Relaxed structures: Ag9In4 with Zn on 4 of 36 Ag sites and Sb on 3 of 16 In sites

The cell and atoms relaxed within their starting symmetry. The learned potential PET-MAD chose the sites of any additives.

The crystal (Ag32In13Sb3Zn4), relaxed in r2SCAN:
52
Lattice="9.9856 0.0148 -0.0134 0.0148 9.9435 -0.0275 -0.0133 -0.0275 9.9586" pbc="T T T"
Ag 6.528 9.922 0
Ag 3.462 0.064 0.072
In 3.016 3.085 0.405
In 6.999 6.904 0.388
Zn 0.951 0.958 0.939
Zn 9.072 9.023 0.88
Ag 5.092 4.913 1.348
Ag 8.289 1.696 1.642
Ag 1.707 8.267 1.633
Ag 5.286 1.833 1.749
Ag 4.758 8.182 1.709
Ag 8.197 4.666 1.812
Ag 1.712 5.244 1.829
In 9.588 6.936 2.947
In 0.362 3.027 3.031
In 6.985 9.582 3.019
In 3.055 0.324 3.101
Ag 3.282 3.272 3.278
Ag 6.696 6.675 3.27
Ag 0.011 0.019 3.446
In 6.211 3.795 3.731
Sb 3.746 6.24 3.715
Ag 8.205 1.851 4.631
Ag 1.668 8.1 4.693
Ag 5.068 1.438 4.781
Ag 8.565 4.99 4.903
Ag 5.095 8.572 4.946
Ag 1.409 4.873 5.009
Ag 8.282 8.08 5.233
Ag 1.73 1.813 5.264
In 3.768 3.651 6.174
In 6.245 6.226 6.179
Ag 9.935 0.032 6.462
Ag 6.628 3.347 6.594
Ag 3.327 6.565 6.633
Sb 6.913 0.402 6.944
In 9.571 3.11 6.87
In 0.36 6.769 6.896
Sb 3.01 9.5 6.978
Ag 1.848 4.622 8.14
Ag 8.129 5.255 8.177
Ag 5.3 8.023 8.238
Ag 8.331 8.197 8.237
Ag 1.631 1.726 8.271
Ag 4.658 1.861 8.273
Ag 4.986 4.944 8.484
Zn 9.009 0.939 8.974
Zn 0.978 8.971 8.952
In 6.917 3.067 9.575
In 3.083 6.78 9.635
Ag 9.941 3.481 9.906
Ag 0.055 6.445 9.891
